Relaxed structures from a DFT study of AlHF2 adsorbed on Rh(111)

They can include metastable forms and reference structures, such as a clean host or a free molecule. Learned potentials proposed many of the starting structures, and made any amorphous part.

A slab (AlF2HRh64), relaxed in rev-vdW-DF2 with the first 32 atoms held:
68
Lattice="10.7803 0 0 -5.3901 9.336 0 0 0 22.5" pbc="T T F"
Rh 0 1.556 6
Rh 2.695 1.556 6
Rh 5.39 1.556 6
Rh 8.085 1.556 6
Rh -1.347 3.89 6
Rh 1.347 3.89 6
Rh 4.043 3.89 6
Rh 6.738 3.89 6
Rh -2.695 6.224 6
Rh 0 6.224 6
Rh 2.695 6.224 6
Rh 5.39 6.224 6
Rh -4.043 8.558 6
Rh -1.348 8.558 6
Rh 1.348 8.558 6
Rh 4.043 8.558 6
Rh 1.347 0.778 8.2
Rh 4.043 0.778 8.2
Rh 6.738 0.778 8.2
Rh 9.433 0.778 8.2
Rh 0 3.112 8.2
Rh 2.695 3.112 8.2
Rh 5.39 3.112 8.2
Rh 8.085 3.112 8.2
Rh -1.347 5.446 8.2
Rh 1.347 5.446 8.2
Rh 4.043 5.446 8.2
Rh 6.738 5.446 8.2
Rh -2.695 7.78 8.2
Rh 0 7.78 8.2
Rh 2.695 7.78 8.2
Rh 5.39 7.78 8.2
Rh -0.008 0.012 10.37
Rh 2.688 0.005 10.366
Rh 5.383 0.003 10.363
Rh 8.08 0.01 10.366
Rh -1.349 2.345 10.375
Rh 1.335 2.335 10.356
Rh 4.034 2.338 10.364
Rh 6.735 2.34 10.364
Rh -2.696 4.671 10.37
Rh -0.007 4.663 10.39
Rh 2.687 4.675 10.355
Rh 5.388 4.669 10.371
Rh -1.347 6.995 10.377
Rh 1.333 6.995 10.378
Rh 4.033 7.004 10.366
Rh 6.736 7.002 10.365
Rh 8.066 1.546 12.53
Rh -0.004 1.551 12.539
Rh 2.683 1.562 12.533
Rh 5.377 1.559 12.526
Rh 1.373 3.88 12.548
Rh 4.027 3.894 12.531
Rh 6.704 3.896 12.535
Rh -2.729 6.248 12.529
Rh 2.696 6.228 12.529
Rh 5.373 6.233 12.53
Rh -4.055 8.567 12.529
Rh -1.362 8.574 12.527
Rh 1.34 8.568 12.525
Rh 4.033 8.561 12.53
Rh -1.401 3.881 12.641
Rh -0.009 6.261 12.568
H -1.932 3.886 14.162
Al 0.016 4.255 14.636
F -0.014 5.931 14.994
F 0.214 3.274 15.961

A slab (AlF2HRh64), relaxed in rev-vdW-DF2 with the first 32 atoms held:
68
Lattice="10.7803 0 0 -5.3901 9.336 0 0 0 22.5" pbc="T T F"
Rh 0 1.556 6
Rh 2.695 1.556 6
Rh 5.39 1.556 6
Rh 8.085 1.556 6
Rh -1.347 3.89 6
Rh 1.347 3.89 6
Rh 4.043 3.89 6
Rh 6.738 3.89 6
Rh -2.695 6.224 6
Rh 0 6.224 6
Rh 2.695 6.224 6
Rh 5.39 6.224 6
Rh -4.043 8.558 6
Rh -1.348 8.558 6
Rh 1.348 8.558 6
Rh 4.043 8.558 6
Rh 1.347 0.778 8.2
Rh 4.043 0.778 8.2
Rh 6.738 0.778 8.2
Rh 9.433 0.778 8.2
Rh 0 3.112 8.2
Rh 2.695 3.112 8.2
Rh 5.39 3.112 8.2
Rh 8.085 3.112 8.2
Rh -1.347 5.446 8.2
Rh 1.347 5.446 8.2
Rh 4.043 5.446 8.2
Rh 6.738 5.446 8.2
Rh -2.695 7.78 8.2
Rh 0 7.78 8.2
Rh 2.695 7.78 8.2
Rh 5.39 7.78 8.2
Rh -0.004 0.007 10.365
Rh 2.696 -0.001 10.366
Rh 5.387 0.001 10.364
Rh 8.076 0.002 10.371
Rh -1.349 2.338 10.356
Rh 1.338 2.35 10.376
Rh 4.036 2.339 10.363
Rh 6.734 2.34 10.364
Rh -2.699 4.679 10.358
Rh -0.012 4.677 10.389
Rh 2.678 4.673 10.377
Rh 5.386 4.672 10.365
Rh -4.039 7.003 10.37
Rh -1.348 6.999 10.375
Rh 1.337 7 10.372
Rh 4.033 7.005 10.367
Rh -0.012 1.555 12.526
Rh 2.69 1.556 12.526
Rh 5.383 1.566 12.527
Rh 8.079 1.568 12.531
Rh -1.384 3.876 12.546
Rh 4.048 3.898 12.527
Rh 6.731 3.896 12.531
Rh -2.718 6.231 12.539
Rh 2.712 6.239 12.527
Rh 5.384 6.231 12.531
Rh -4.054 8.568 12.53
Rh -1.367 8.583 12.531
Rh 1.352 8.583 12.533
Rh 4.041 8.566 12.53
Rh 1.37 3.876 12.572
Rh 0 6.276 12.642
H 0.176 6.751 14.172
Al -0.381 4.858 14.638
F 1.083 4.045 14.998
F -1.336 5.173 15.959

A slab (AlF2HRh64), relaxed in rev-vdW-DF2 with the first 32 atoms held:
68
Lattice="10.7803 0 0 -5.3901 9.336 0 0 0 22.5" pbc="T T F"
Rh 0 1.556 6
Rh 2.695 1.556 6
Rh 5.39 1.556 6
Rh 8.085 1.556 6
Rh -1.347 3.89 6
Rh 1.347 3.89 6
Rh 4.043 3.89 6
Rh 6.738 3.89 6
Rh -2.695 6.224 6
Rh 0 6.224 6
Rh 2.695 6.224 6
Rh 5.39 6.224 6
Rh -4.043 8.558 6
Rh -1.348 8.558 6
Rh 1.348 8.558 6
Rh 4.043 8.558 6
Rh 1.347 0.778 8.2
Rh 4.043 0.778 8.2
Rh 6.738 0.778 8.2
Rh 9.433 0.778 8.2
Rh 0 3.112 8.2
Rh 2.695 3.112 8.2
Rh 5.39 3.112 8.2
Rh 8.085 3.112 8.2
Rh -1.347 5.446 8.2
Rh 1.347 5.446 8.2
Rh 4.043 5.446 8.2
Rh 6.738 5.446 8.2
Rh -2.695 7.78 8.2
Rh 0 7.78 8.2
Rh 2.695 7.78 8.2
Rh 5.39 7.78 8.2
Rh -0.004 0.009 10.372
Rh 2.682 0.012 10.377
Rh 5.383 0.003 10.363
Rh 8.083 0.002 10.364
Rh -1.345 2.335 10.375
Rh 1.334 2.34 10.389
Rh 4.024 2.334 10.376
Rh 6.739 2.333 10.366
Rh -2.694 4.664 10.369
Rh -0.011 4.666 10.358
Rh 2.691 4.667 10.356
Rh 5.382 4.668 10.365
Rh -1.353 7.003 10.365
Rh 1.341 7.002 10.364
Rh 4.037 7.009 10.371
Rh 6.73 7.009 10.366
Rh 5.389 1.56 12.526
Rh 8.054 1.56 12.531
Rh -1.366 3.906 12.539
Rh 1.342 3.929 12.546
Rh 4.038 3.901 12.526
Rh 6.724 3.895 12.53
Rh -2.704 6.226 12.531
Rh -0.008 6.226 12.531
Rh 2.682 6.223 12.531
Rh 5.382 6.221 12.53
Rh -4.047 8.535 12.526
Rh -1.351 8.549 12.527
Rh 4.024 8.541 12.533
Rh 1.335 8.559 12.527
Rh -0.045 1.53 12.642
Rh 2.719 1.543 12.572
H -0.35 1.128 14.173
Al 0.995 2.568 14.636
F 2.431 1.699 14.986
F 0.261 3.237 15.966
